Relaxed structures: Fddd RuAl2(001) on P-3m1 CaO2H2(0001)

4 cells of RuAl2(001) on 7 of CaO2H2(0001), with [1-10] along [5-4-10]; the film is strained by +2.8% and +0.6% in the plane and −0.5% along its normal. The learned potential PET-MAD placed the film on the substrate, for up to three pairs of terminations. DFT then relaxed up to 6 Å on each side of the interface, with the rest of the substrate held and the rest of the film rigid, and the same atoms of each slab alone.

The interface (88 Al, 28 Ca, 56 H, 56 O and 44 Ru atoms), relaxed in r2SCAN+rVV10:
272
Lattice="-1.7863 9.2819 0 -7.1452 -6.1879 0 0 0 56" pbc="T T F"
H -7.137 -2.073 6.688
H -3.564 -2.073 6.688
H -5.351 1.021 6.688
H -1.778 1.021 6.688
H -7.137 4.114 6.688
H -3.564 4.114 6.688
H -1.778 7.208 6.688
O -7.141 -2.071 7.646
O -3.569 -2.071 7.646
O -5.355 1.023 7.646
O -1.782 1.023 7.646
O -7.141 4.117 7.646
O -3.569 4.117 7.646
O -1.782 7.21 7.646
Ca -5.354 -3.103 8.779
Ca -7.14 -0.009 8.779
Ca -3.567 -0.009 8.779
Ca -8.926 3.085 8.779
Ca -5.354 3.085 8.779
Ca -1.781 3.085 8.779
Ca -3.567 6.179 8.779
O -7.14 -4.133 9.93
O -5.354 -1.039 9.93
O -1.781 -1.039 9.93
O -7.14 2.055 9.93
O -3.567 2.055 9.93
O -5.354 5.149 9.93
O -1.781 5.149 9.93
H -7.145 -4.136 10.891
H -5.359 -1.042 10.891
H -1.786 -1.042 10.891
H -7.145 2.052 10.891
H -3.573 2.052 10.891
H -5.359 5.146 10.891
H -1.786 5.146 10.891
H -7.147 -2.063 11.47
H -3.575 -2.063 11.47
H -5.361 1.031 11.47
H -1.788 1.031 11.47
H -7.147 4.125 11.47
H -3.575 4.125 11.47
H -1.788 7.219 11.47
O -7.145 -2.063 12.432
O -3.573 -2.063 12.432
O -5.359 1.031 12.432
O -1.786 1.031 12.432
O -7.145 4.125 12.432
O -3.573 4.125 12.432
O -1.786 7.219 12.432
Ca -5.359 -3.094 13.581
Ca -7.145 0 13.581
Ca -3.573 0 13.581
Ca 0 0 13.581
Ca -5.359 3.094 13.581
Ca -1.786 3.094 13.581
Ca -3.573 6.188 13.581
O -7.145 -4.125 14.73
O -5.359 -1.031 14.73
O -1.786 -1.031 14.73
O -7.145 2.063 14.73
O -3.573 2.063 14.73
O -5.359 5.157 14.73
O -1.786 5.157 14.73
H -7.145 -4.125 15.697
H -5.359 -1.031 15.697
H -1.786 -1.031 15.697
H -7.145 2.063 15.697
H -3.573 2.063 15.697
H -5.359 5.157 15.697
H -1.786 5.157 15.697
H -7.145 -2.063 16.194
H -3.573 -2.063 16.194
H -5.359 1.031 16.194
H -1.786 1.031 16.194
H -7.145 4.125 16.194
H -3.573 4.125 16.194
H -1.786 7.219 16.194
O -7.145 -2.063 17.161
O -3.573 -2.063 17.161
O -5.359 1.031 17.161
O -1.786 1.031 17.161
O -7.145 4.125 17.161
O -3.573 4.125 17.161
O -1.786 7.219 17.161
Ca -5.359 -3.094 18.311
Ca -7.145 0 18.311
Ca -3.573 0 18.311
Ca 0 0 18.311
Ca -5.359 3.094 18.311
Ca -1.786 3.094 18.311
Ca -3.573 6.188 18.311
O -7.145 -4.125 19.459
O -5.359 -1.031 19.459
O -1.786 -1.031 19.459
O -7.145 2.063 19.459
O -3.573 2.063 19.459
O -5.359 5.157 19.459
O -1.786 5.157 19.459
H -7.151 -4.135 20.423
H -5.335 -1.08 20.421
H -1.756 -0.978 20.421
H -7.147 2.057 20.423
H -3.634 2.075 20.421
H -5.358 5.166 20.423
H -1.776 5.152 20.423
H -7.141 4.134 20.907
H -7.193 -2.06 20.989
H -3.472 -2.068 20.967
H -5.409 0.966 20.951
H -1.837 1.133 20.958
H -3.524 4.182 20.999
H -1.797 7.162 20.988
O -3.553 -2.065 21.927
O -5.372 1.031 21.911
O -1.79 1.061 21.917
O -7.146 4.136 21.871
O -7.174 -2.057 21.952
O -3.553 4.158 21.962
O -1.784 7.2 21.951
Ca -5.37 -3.094 23.028
Ca -3.574 0.01 23.034
Ca -8.921 3.096 23.009
Ca -5.361 3.114 23.018
Ca -7.136 0.003 23.113
Ca -1.797 3.096 23.138
Ca -3.572 6.209 23.151
O -7.125 -4.147 24.191
O -5.336 -1.044 24.185
O -1.782 -0.976 24.2
O -7.134 2.092 24.178
O -3.611 2.062 24.198
O -5.392 5.16 24.187
O -1.778 5.167 24.227
H -7.171 -4.387 25.124
H -5.177 -1.194 25.124
H -1.682 -0.724 25.126
H -3.863 1.954 25.123
H -6.972 2.226 25.119
H -5.578 5.237 25.129
H -1.72 5.165 25.192
Al -7.137 -3.096 27.404
Al -6.309 -0.501 27.415
Al -3.567 -0.015 27.41
Al -8.056 1.526 27.408
Al -2.717 2.584 27.406
Al -7.203 4.129 27.408
Al -4.459 4.613 27.411
Al -3.632 7.213 27.404
Ru -4.491 -2.584 27.539
Ru -0.919 0.511 27.54
Ru -5.385 2.057 27.536
Ru -1.812 5.152 27.556
Al -5.405 -1.582 29.635
Al -4.473 1.054 29.633
Al -1.834 1.51 29.635
Al -6.297 3.06 29.632
Al -0.898 4.144 29.639
Al -5.364 5.694 29.633
Al -2.727 6.159 29.639
Al -1.791 8.793 29.635
Ru -6.276 -4.13 29.662
Ru -2.708 -1.038 29.662
Ru -7.173 0.512 29.663
Ru -3.598 3.601 29.662
Al -4.951 -3.909 31.822
Ru -6.724 -1.81 31.829
Al -4.032 -1.259 31.823
Al -1.38 -0.816 31.821
Al -5.845 0.731 31.822
Ru -3.153 1.283 31.828
Al -0.459 1.836 31.822
Ru -7.617 2.831 31.828
Al -4.926 3.382 31.822
Al -2.274 3.825 31.823
Ru -4.046 5.924 31.829
Al -1.351 6.476 31.824
Al -6.736 -5.458 34
Al -5.819 -2.806 34
Al -3.163 -2.364 34
Al -7.629 -0.817 34
Ru -4.939 -0.263 34.001
Al -2.247 0.288 34
Al -6.713 1.835 34
Al -4.056 2.277 34
Ru -1.367 2.831 34.001
Ru -5.832 4.378 34.001
Al -3.14 4.929 34
Ru -2.26 7.472 34.001
Al -7.183 -3.138 36.183
Ru -4.492 -2.586 36.183
Al -6.267 -0.484 36.184
Al -3.61 -0.044 36.183
Ru -0.919 0.508 36.183
Al -8.076 1.503 36.183
Ru -5.385 2.055 36.183
Al -2.694 2.61 36.184
Al -7.16 4.157 36.184
Al -4.503 4.597 36.183
Ru -1.812 5.149 36.183
Al -3.587 7.251 36.184
Ru -6.279 -4.131 38.366
Al -5.396 -1.59 38.365
Ru -2.707 -1.037 38.366
Ru -7.172 0.51 38.366
Al -4.48 1.062 38.365
Al -1.823 1.504 38.365
Al -6.289 3.051 38.365
Ru -3.6 3.604 38.366
Al -0.907 4.156 38.365
Al -5.373 5.703 38.365
Al -2.717 6.145 38.365
Al -1.8 8.797 38.365
Al -4.95 -3.911 40.548
Ru -6.725 -1.813 40.548
Al -4.034 -1.258 40.549
Al -1.377 -0.817 40.548
Al -5.843 0.73 40.548
Ru -3.152 1.281 40.548
Al -0.461 1.836 40.549
Ru -7.618 2.828 40.548
Al -4.927 3.383 40.549
Al -2.27 3.824 40.548
Ru -4.045 5.922 40.548
Al -1.354 6.477 40.549
Al -6.736 -5.458 42.73
Al -5.819 -2.806 42.73
Al -3.163 -2.364 42.73
Al -7.629 -0.817 42.73
Ru -4.939 -0.263 42.731
Al -2.247 0.288 42.73
Al -6.713 1.835 42.73
Al -4.056 2.277 42.73
Ru -1.367 2.831 42.731
Ru -5.832 4.378 42.731
Al -3.14 4.929 42.73
Ru -2.26 7.472 42.731
Al -7.187 -3.136 44.908
Ru -4.493 -2.586 44.883
Al -6.262 -0.485 44.908
Al -3.615 -0.042 44.908
Ru -0.921 0.508 44.883
Al -8.08 1.505 44.908
Ru -5.386 2.055 44.883
Al -2.689 2.609 44.908
Al -7.155 4.156 44.908
Al -4.508 4.599 44.908
Ru -1.814 5.149 44.883
Al -3.583 7.25 44.908
Ru -6.281 -4.136 47.025
Ru -2.709 -1.042 47.025
Ru -7.174 0.505 47.025
Ru -3.602 3.599 47.025
Al -5.391 -1.593 47.099
Al -4.492 1.057 47.1
Al -1.819 1.501 47.099
Al -6.284 3.048 47.099
Al -0.92 4.151 47.1
Al -5.386 5.698 47.1
Al -2.712 6.142 47.099
Al -1.813 8.792 47.1
Ru -6.727 -1.816 49.152
Ru -3.154 1.278 49.152
Ru -7.62 2.825 49.152
Ru -4.047 5.919 49.152
Al -4.981 -3.888 49.341
Al -4.008 -1.292 49.337
Al -1.409 -0.794 49.341
Al -5.874 0.753 49.341
Al -0.436 1.802 49.337
Al -4.901 3.349 49.337
Al -2.302 3.847 49.341
Al -1.329 6.443 49.337

The strained slab of Fddd RuAl2(001) alone (88 Al and 44 Ru atoms), relaxed in r2SCAN+rVV10:
132
Lattice="-1.7863 9.2819 0 -7.1452 -6.1879 0 0 0 35.84" pbc="T T F"
Al -7.143 -3.111 6.959
Al -6.307 -0.514 6.959
Al -3.57 -0.017 6.959
Al -8.036 1.53 6.959
Al -2.735 2.58 6.959
Al -7.2 4.127 6.959
Al -4.464 4.624 6.959
Al -3.628 7.221 6.959
Ru -4.491 -2.585 7.095
Ru -0.919 0.509 7.095
Ru -5.385 2.056 7.095
Ru -1.812 5.15 7.095
Ru -6.277 -4.131 9.216
Al -5.404 -1.581 9.188
Ru -2.705 -1.037 9.216
Ru -7.17 0.51 9.216
Al -4.47 1.054 9.187
Al -1.831 1.513 9.187
Al -6.297 3.06 9.187
Ru -3.598 3.604 9.216
Al -0.897 4.147 9.187
Al -5.363 5.695 9.187
Al -2.724 6.154 9.188
Al -1.791 8.789 9.187
Al -4.951 -3.909 11.376
Ru -6.724 -1.81 11.382
Al -4.031 -1.258 11.377
Al -1.378 -0.815 11.376
Al -5.844 0.732 11.376
Ru -3.151 1.284 11.382
Al -0.458 1.836 11.377
Ru -7.617 2.831 11.382
Al -4.924 3.383 11.377
Al -2.271 3.826 11.376
Ru -4.044 5.925 11.382
Al -1.351 6.477 11.377
Al -6.734 -5.457 13.554
Al -5.818 -2.805 13.554
Al -3.162 -2.363 13.554
Al -7.627 -0.816 13.554
Ru -4.938 -0.263 13.555
Al -2.246 0.289 13.554
Al -6.711 1.836 13.554
Al -4.055 2.278 13.554
Ru -1.365 2.831 13.555
Ru -5.831 4.378 13.555
Al -3.139 4.93 13.554
Ru -2.259 7.472 13.555
Al -7.181 -3.137 15.738
Ru -4.491 -2.585 15.737
Al -6.265 -0.483 15.738
Al -3.609 -0.043 15.738
Ru -0.918 0.509 15.737
Al -8.074 1.504 15.738
Ru -5.384 2.056 15.737
Al -2.693 2.611 15.738
Al -7.158 4.158 15.738
Al -4.502 4.598 15.738
Ru -1.811 5.15 15.737
Al -3.586 7.252 15.738
Ru -6.278 -4.13 17.92
Al -5.395 -1.589 17.919
Ru -2.705 -1.036 17.92
Ru -7.171 0.511 17.92
Al -4.478 1.062 17.919
Al -1.822 1.504 17.919
Al -6.288 3.051 17.919
Ru -3.598 3.605 17.92
Al -0.906 4.157 17.919
Al -5.372 5.703 17.919
Al -2.715 6.145 17.919
Al -1.799 8.797 17.919
Al -4.948 -3.911 20.102
Ru -6.723 -1.812 20.102
Al -4.032 -1.257 20.103
Al -1.376 -0.817 20.102
Al -5.841 0.73 20.102
Ru -3.151 1.282 20.102
Al -0.46 1.837 20.103
Ru -7.617 2.829 20.102
Al -4.925 3.384 20.103
Al -2.269 3.824 20.102
Ru -4.044 5.923 20.102
Al -1.353 6.478 20.103
Al -6.734 -5.457 22.284
Al -5.818 -2.805 22.284
Al -3.162 -2.363 22.284
Al -7.627 -0.816 22.284
Ru -4.938 -0.263 22.285
Al -2.246 0.289 22.284
Al -6.711 1.836 22.284
Al -4.055 2.278 22.284
Ru -1.365 2.831 22.285
Ru -5.831 4.378 22.285
Al -3.139 4.93 22.284
Ru -2.259 7.472 22.285
Ru -4.492 -2.585 24.437
Ru -0.919 0.509 24.437
Ru -5.385 2.056 24.437
Ru -1.812 5.15 24.437
Al -7.186 -3.135 24.462
Al -6.261 -0.484 24.462
Al -3.613 -0.041 24.462
Al -8.079 1.506 24.462
Al -2.688 2.61 24.462
Al -7.154 4.157 24.462
Al -4.506 4.6 24.462
Al -3.581 7.251 24.462
Ru -6.28 -4.135 26.579
Ru -2.707 -1.041 26.579
Ru -7.173 0.506 26.579
Ru -3.6 3.6 26.579
Al -5.39 -1.592 26.653
Al -4.491 1.058 26.654
Al -1.817 1.502 26.653
Al -6.283 3.049 26.653
Al -0.918 4.152 26.654
Al -5.384 5.699 26.654
Al -2.71 6.143 26.653
Al -1.811 8.793 26.654
Ru -6.726 -1.815 28.706
Ru -3.153 1.279 28.706
Ru -7.619 2.826 28.706
Ru -4.046 5.92 28.706
Al -4.98 -3.887 28.895
Al -4.007 -1.291 28.891
Al -1.407 -0.793 28.895
Al -5.873 0.754 28.895
Al -0.434 1.803 28.891
Al -4.9 3.35 28.891
Al -2.3 3.848 28.895
Al -1.327 6.444 28.891
